Relaxed structures from a DFT study of one Au atom on free-standing monolayer h-BN with a single B vacancy, at 4% biaxial tension

They can include metastable forms and reference structures, such as a clean host or a free molecule. Learned potentials proposed many of the starting structures, and made any amorphous part.

A slab (AuB35N36), relaxed in r2SCAN+rVV10:
72
Lattice="15.5963 0 0 -7.7981 13.5068 0 0 0 14" pbc="T T F"
B 5.238 0.001 6.415
B 7.797 0.002 6.408
B 10.355 0.001 6.415
N 5.212 1.504 6.429
N 7.797 1.503 6.415
N 10.381 1.504 6.429
B 6.503 2.256 6.421
B 9.091 2.256 6.421
N -1.327 3.824 6.427
N 1.324 3.823 6.427
N 3.908 3.763 6.429
N 6.501 3.754 6.422
N 9.093 3.754 6.422
N 11.685 3.763 6.429
B -0.001 4.546 6.42
B 2.619 4.537 6.415
B 5.204 4.505 6.421
B 7.797 4.502 6.421
B 10.389 4.505 6.421
B 12.974 4.537 6.415
N -2.607 6.022 6.405
N -0.001 6.029 6.404
N 2.605 6.022 6.405
N 5.199 6.002 6.415
N 7.797 5.999 6.422
N 10.394 6.002 6.415
B 6.498 6.746 6.421
B 9.095 6.746 6.421
B -1.304 6.766 6.403
B 1.301 6.766 6.403
B 3.9 6.752 6.408
B 11.694 6.753 6.408
N -3.887 8.239 6.405
N 3.885 8.239 6.405
N 6.493 8.24 6.429
N 9.101 8.24 6.429
N -1.297 8.257 6.401
N 1.294 8.257 6.401
B -2.591 8.996 6.403
B -0.001 9.005 6.401
B 2.589 8.996 6.403
B 5.178 8.969 6.415
B 10.416 8.969 6.415
N -5.151 10.448 6.427
N 5.148 10.448 6.427
N -2.578 10.492 6.404
N -0.001 10.501 6.401
N 2.576 10.492 6.404
B -3.863 11.234 6.42
B 3.86 11.234 6.42
B -1.289 11.252 6.403
B 1.286 11.252 6.403
N -3.826 12.743 6.427
N 3.823 12.743 6.427
N -1.281 12.753 6.405
N 1.278 12.753 6.405
N 2.617 1.512 6.513
N 12.976 1.512 6.513
B -1.337 2.344 6.531
B 1.334 2.344 6.531
B 3.911 2.259 6.453
B 11.683 2.259 6.453
B 7.797 8.989 6.453
N 7.797 10.483 6.513
B -6.437 11.179 6.531
B 6.435 11.179 6.531
B -5.102 13.491 6.531
B 5.099 13.491 6.531
N -0.001 1.804 6.681
N -6.237 12.605 6.681
N 6.234 12.605 6.681
Au -0.001 0 7.599

A slab (AuB35N36), relaxed in r2SCAN+rVV10:
72
Lattice="15.5963 0 0 -7.7981 13.5068 0 0 0 14" pbc="T T F"
N -0.122 1.943 6.454
B -1.401 2.448 6.768
B 1.228 2.413 6.793
B 12.946 0.027 6.942
N 12.961 1.551 6.884
N 1.287 3.864 6.942
B 10.377 0.011 6.981
Au 0.247 0.143 6.996
N 2.517 1.455 7.003
N 5.168 1.48 7.02
N 7.775 1.495 7.002
N 10.37 1.51 6.979
B 3.849 2.224 7.005
B 6.469 2.239 7.01
B 9.071 2.252 6.994
B 11.662 2.276 6.952
N 3.865 3.738 6.992
N 6.469 3.736 7.007
N 9.068 3.747 6.999
N 11.661 3.778 6.979
N -1.371 3.898 6.956
B 2.595 4.548 6.99
B 5.173 4.484 7.003
B 7.772 4.488 7.007
B 10.366 4.504 6.996
B -0.037 4.593 6.959
B 12.94 4.577 6.993
N -2.621 6.045 7.01
N 2.599 6.033 7.01
N 5.182 5.987 7.012
N 7.778 5.981 7.015
N 10.38 5.994 7.007
N -0.009 6.062 6.998
B 6.485 6.731 7.019
B 9.083 6.727 7.018
B 11.685 6.747 7.007
B -1.31 6.784 7.006
B 1.302 6.786 7.006
B 3.898 6.759 7.015
N -3.875 8.215 7.004
N 6.492 8.227 7.034
N 9.102 8.211 7.034
N -1.285 8.263 7.007
N 1.309 8.273 7.01
N 3.898 8.252 7.02
B 10.433 8.919 7.02
B -2.579 8.982 7.008
B 0.013 9.013 7.007
B 2.608 9.013 7.013
B 5.197 8.983 7.032
N -2.554 10.47 7.015
N 0.02 10.506 7.004
N 2.605 10.509 7.007
N 5.188 10.475 7.036
B -1.272 11.243 7.008
B 1.31 11.26 7.001
B 3.897 11.255 7.006
N -1.275 12.743 7.004
N 6.338 12.664 7.002
N 1.297 12.758 6.994
N 3.867 12.763 6.976
B -2.563 13.482 7.023
B 0.004 13.504 6.999
B 7.802 8.963 7.06
N -5.109 10.371 7.056
N 7.822 10.45 7.124
B -3.84 11.179 7.054
B 6.495 11.198 7.067
N -3.81 12.691 7.069
B -6.38 11.071 7.239
B -5.096 13.366 7.213
N -6.179 12.432 7.546
